Relaxed surfaces of Be2Cu3Ga3Te8 (P-4)

Miller indices refer to the conventional cell with roughly a = 5.9 Å, c = 11.8 Å. A slab's termination, or an adsorbate's site, needn't be the most stable one. Unless it was free, the lattice is the bulk crystal's, which may come from another functional.

A (110) slab (6 Be, 9 Cu, 9 Ga and 24 Te atoms), relaxed in r2SCAN+rVV10 with the first 16 atoms held:
48
Lattice="8.3575 0 0 0 11.7989 0 0 0 24.8199" pbc="T T F"
Te 6.211 4.382 11.309
Te 2.097 10.462 11.324
Be 0 0 11.365
Be 4.179 0 11.365
Te 2.147 4.382 11.42
Ga 0 5.899 11.365
Cu 4.179 5.899 11.365
Te 6.261 10.462 11.405
Te 4.138 1.337 13.447
Te 4.235 7.417 13.397
Te 0.041 1.337 13.461
Cu 2.089 2.853 13.454
Ga 6.268 2.877 13.454
Te 8.302 7.417 13.511
Ga 2.089 8.922 13.454
Cu 6.268 8.946 13.454
Te 6.345 4.222 6.815
Te 2.081 10.474 6.917
Te 2.098 4.243 7.087
Te 6.255 10.404 7.112
Cu 8.312 5.42 7.733
Ga 4.339 5.39 7.76
Be 0.071 11.401 7.755
Be 4.083 11.412 7.769
Cu 6.239 3.048 9.101
Cu 2.064 9.118 9.11
Te 0.096 7.426 9.204
Te 8.24 1.376 9.342
Ga 2.046 2.843 9.286
Te 4.081 7.454 9.317
Ga 6.281 8.892 9.265
Te 4.238 1.392 9.366
Be 0.009 0.002 15.549
Te 1.928 4.494 15.457
Ga 4.14 5.899 15.548
Te 6.289 10.452 15.501
Be 4.178 11.787 15.547
Te 6.336 4.473 15.557
Te 2.087 10.442 15.573
Cu 8.296 6.169 15.766
Ga 2.11 2.455 17.001
Cu 6.239 2.474 17.01
Ga 6.386 8.431 17.112
Cu 2.067 8.469 17.111
Te 8.321 1.242 17.645
Te 4.211 1.194 17.672
Te 4.175 7.262 17.782
Te 0.071 7.324 18.05

A (102) slab (6 Be, 9 Cu, 9 Ga and 24 Te atoms), relaxed in r2SCAN+rVV10 with the first 16 atoms held:
48
Lattice="5.9096 0 0 0 16.7006 0 0 0 24.9331" pbc="T T F"
Te 1.511 12.434 11.305
Cu 2.955 2.077 11.419
Be 2.955 10.427 11.419
Cu 2.955 14.534 11.35
Te 1.557 16.66 11.388
Te 1.478 4.138 11.506
Ga 2.955 6.303 11.47
Te 1.454 8.461 11.493
Te 4.398 10.31 13.426
Te 4.431 2.16 13.48
Be 0 8.336 13.507
Ga 0 12.46 13.456
Te 4.352 14.568 13.477
Ga 0 16.686 13.507
Cu 0 4.229 13.575
Te 4.456 6.322 13.628
Te 1.334 8.337 6.93
Te 1.338 4.176 6.993
Te 1.533 16.518 7.076
Te 1.282 12.603 7.309
Cu 2.502 2.072 7.698
Cu 2.475 6.277 7.778
Ga 2.451 10.359 7.848
Be 2.555 14.555 7.904
Ga 0.057 0.017 9.199
Ga 0.091 4.202 9.206
Cu 0.183 8.392 9.23
Te 4.393 2.095 9.326
Te 4.455 6.371 9.318
Te 4.456 14.507 9.313
Be 5.838 12.497 9.357
Te 4.467 10.437 9.492
Te 1.548 8.309 15.432
Te 1.516 4.263 15.626
Be 2.934 6.241 15.562
Cu 3.059 10.385 15.629
Te 1.582 12.514 15.577
Ga 3.028 2.051 15.702
Te 1.525 16.59 15.693
Cu 3.198 14.598 15.761
Be 5.536 4.182 17.043
Ga 5.481 8.335 17.054
Ga 5.439 12.646 17.141
Cu 5.462 16.693 17.229
Te 4.255 6.166 17.67
Te 4.461 2.238 17.876
Te 4.28 10.413 17.93
Te 4.278 14.651 18.091

A (101) slab (4 Be, 6 Cu, 6 Ga and 16 Te atoms), relaxed in r2SCAN+rVV10 with the first 12 atoms held:
32
Lattice="5.9096 0 0 0 13.1961 0 0 0 24.2935" pbc="T T F"
Cu 2.955 3.952 10.515
Be 0 10.55 10.515
Te 1.557 1.934 11.156
Te 4.456 8.677 11.267
Cu 2.955 13.1 11.793
Cu 0 6.676 11.88
Te 4.431 4.682 12.444
Te 1.511 11.094 12.414
Ga 0 2.628 13.157
Be 2.955 9.226 13.157
Te 4.352 0.609 13.799
Te 1.454 7.384 13.849
Te 4.334 7.349 7.133
Te 1.698 0.646 7.231
Te 4.246 3.223 8.358
Ga 5.433 5.487 8.456
Te 1.314 10.053 8.522
Be 2.561 12.093 8.51
Ga 0.044 1.321 9.045
Ga 2.934 8.118 9.16
Te 4.487 12.433 9.873
Te 1.543 5.993 9.994
Ga 0.127 11.885 14.488
Ga 2.986 5.302 14.554
Te 4.403 9.84 15.028
Te 1.626 3.129 15.27
Be 5.54 7.746 15.338
Cu 2.611 0.698 15.57
Cu 2.849 11.273 16.228
Cu 5.853 4.515 16.279
Te 4.264 6.269 16.688
Te 0.95 12.58 16.881

A (111) slab (6 Be, 9 Cu, 9 Ga and 24 Te atoms), relaxed in r2SCAN+rVV10 with the first 19 atoms held:
48
Lattice="8.3575 0 0 4.1787 12.517 0 0 0 25.6244" pbc="T T F"
Be 4.179 8.332 10.616
Be 8.357 8.332 10.616
Te 4.235 3.523 11.069
Te 8.302 3.485 11.177
Ga 2.089 4.922 11.625
Cu 6.268 4.945 11.634
Te 6.211 12.481 12.027
Te 10.504 12.444 12.132
Ga 4.179 1.376 12.586
Cu 8.357 1.376 12.586
Te 4.138 8.897 13.026
Te 8.398 8.893 13.039
Ga 6.268 10.347 13.546
Cu 10.447 10.323 13.538
Te 2.082 5.663 14.147
Te 6.275 5.69 14.071
Be 4.179 6.937 14.555
Be 8.357 6.937 14.555
Te 8.413 2.128 15.008
Te 4.13 4.731 6.943
Te 8.386 4.7 7.027
Te 6.248 1.238 8.015
Te 2.2 1.187 8.064
Cu 2.106 5.648 8.082
Ga 6.204 5.63 8.053
Cu 4.214 2.735 8.587
Ga 8.458 2.59 8.663
Te 4.229 10.207 9.096
Te 8.331 10.174 9.058
Cu 6.29 11.68 9.562
Ga 10.44 11.654 9.587
Te 10.454 7.075 10.135
Te 6.263 7.056 10.214
Te 4.052 2.146 15.123
Ga 6.234 3.526 15.58
Cu 2.04 3.653 15.772
Ga 12.358 12.288 15.973
Cu 8.412 12.353 15.956
Te 10.328 10.806 16.116
Te 6.282 11.024 16.157
Te 4.061 7.434 16.933
Te 8.409 7.489 16.934
Cu 6.217 8.635 16.895
Be 4.086 5.239 17.81
Be 8.404 5.277 17.802
Te 6.254 4.078 18.132
Te 2.053 4.088 18.309
Ga 10.451 8.936 18.443

A (111) slab (6 Be, 9 Cu, 9 Ga and 24 Te atoms), relaxed in r2SCAN+rVV10 with the first 19 atoms held:
48
Lattice="8.3575 0 0 4.1787 12.517 0 0 0 25.6244" pbc="T T F"
Be 4.179 8.332 10.616
Be 8.357 8.332 10.616
Te 4.235 3.523 11.069
Te 8.302 3.485 11.177
Ga 2.089 4.922 11.625
Cu 6.268 4.945 11.634
Te 6.211 12.481 12.027
Te 10.504 12.444 12.132
Ga 4.179 1.376 12.586
Cu 8.357 1.376 12.586
Te 4.138 8.897 13.026
Te 8.398 8.893 13.039
Ga 6.268 10.347 13.546
Cu 10.447 10.323 13.538
Te 2.082 5.663 14.147
Te 6.275 5.69 14.071
Be 4.179 6.937 14.555
Be 8.357 6.937 14.555
Te 8.413 2.128 15.008
Te 4.126 4.759 6.94
Te 8.4 4.698 7.032
Te 6.263 1.242 8.024
Ga 6.214 5.621 8.04
Cu 2.107 5.661 8.081
Te 2.246 1.229 8.181
Cu 4.251 2.769 8.588
Ga 8.445 2.584 8.659
Te 4.238 10.215 9.104
Te 8.338 10.177 9.055
Ga 10.444 11.644 9.588
Cu 6.302 11.659 9.588
Te 10.455 7.079 10.136
Te 6.264 7.053 10.204
Te 4.034 2.153 15.115
Ga 6.228 3.512 15.57
Cu 2.03 3.657 15.777
Cu 8.419 12.357 15.94
Ga 12.365 12.276 15.961
Te 10.326 10.814 16.122
Te 6.294 11.025 16.151
Te 4.052 7.443 16.932
Te 8.408 7.492 16.932
Cu 6.212 8.631 16.886
Be 4.081 5.243 17.803
Be 8.4 5.274 17.793
Te 6.247 4.076 18.12
Te 2.051 4.087 18.308
Ga 10.446 8.928 18.437

A (110) slab (12 Be, 18 Cu, 18 Ga and 48 Te atoms), relaxed in r2SCAN+rVV10 with the first 48 atoms held:
96
Lattice="8.3575 0 0 0 23.5978 0 0 0 26.9107" pbc="T T F"
Te 4.235 7.417 11.309
Te 4.235 19.216 11.309
Te 0.041 1.337 11.373
Te 4.138 1.337 11.359
Cu 2.089 2.853 11.366
Ga 6.268 2.877 11.366
Te 8.302 7.417 11.423
Ga 2.089 8.922 11.366
Cu 6.268 8.946 11.366
Te 0.041 13.136 11.373
Te 4.138 13.136 11.359
Cu 2.089 14.652 11.366
Ga 6.268 14.676 11.366
Te 8.302 19.216 11.423
Ga 2.089 20.72 11.366
Cu 6.268 20.745 11.366
Te 2.032 4.382 13.4
Te 6.275 10.462 13.415
Te 2.032 16.181 13.4
Te 6.275 22.26 13.415
Be 0 0 13.455
Be 4.179 0 13.455
Te 6.325 4.382 13.511
Cu 0 5.899 13.455
Ga 4.179 5.899 13.455
Te 2.082 10.462 13.496
Be 0 11.799 13.455
Be 4.179 11.799 13.455
Te 6.325 16.181 13.511
Cu 0 17.698 13.455
Ga 4.179 17.698 13.455
Te 2.082 22.26 13.496
Te 8.317 1.337 15.538
Ga 2.089 2.877 15.545
Cu 6.268 2.853 15.545
Te 0.056 7.417 15.487
Cu 2.089 8.946 15.545
Ga 6.268 8.922 15.545
Te 8.317 13.136 15.538
Ga 2.089 14.676 15.545
Cu 6.268 14.652 15.545
Te 0.056 19.216 15.487
Cu 2.089 20.745 15.545
Ga 6.268 20.72 15.545
Te 4.219 1.337 15.552
Te 4.123 7.417 15.602
Te 4.219 13.136 15.552
Te 4.123 19.216 15.602
Te 3.905 7.258 6.679
Te 8.238 7.176 7.054
Te 4.256 1.165 7.238
Te 8.347 1.157 7.243
Cu 1.957 8.417 7.674
Ga 2.119 2.368 7.849
Cu 6.307 2.434 7.834
Ga 5.954 7.991 7.927
Cu 4.361 6.193 9.005
Te 2.161 15.909 9.036
Te 6.176 10.404 9.097
Te 2.025 10.451 9.121
Te 6.275 4.457 9.248
Te 6.274 16.065 9.161
Te 2.102 22.142 9.226
Te 6.277 22.073 9.199
Ga 0.137 5.835 9.298
Be 4.271 23.422 9.337
Be 8.288 23.415 9.342
Te 2.35 4.476 9.368
Be 4.145 11.401 9.797
Be 8.255 11.356 9.842
Ga 0.171 17.201 9.836
Cu 4.117 17.197 9.85
Cu 4.24 5.398 17.061
Ga 8.186 5.402 17.075
Be 0.103 23.155 17.069
Be 4.213 23.2 17.114
Te 6.007 16.275 17.543
Be 0.07 11.616 17.569
Be 4.086 11.623 17.574
Ga 8.221 17.634 17.612
Te 2.083 4.267 17.75
Te 2.08 10.274 17.712
Te 6.256 10.343 17.685
Te 2.083 16.256 17.662
Te 2.182 22.203 17.814
Te 6.333 22.25 17.79
Te 6.197 4.11 17.875
Cu 3.997 17.992 17.906
Ga 2.404 19.79 18.984
Cu 2.051 14.233 19.077
Ga 6.238 14.167 19.062
Cu 6.4 20.216 19.237
Te 0.011 12.956 19.668
Te 4.102 12.964 19.672
Te 0.119 18.975 19.857
Te 4.452 19.057 20.231
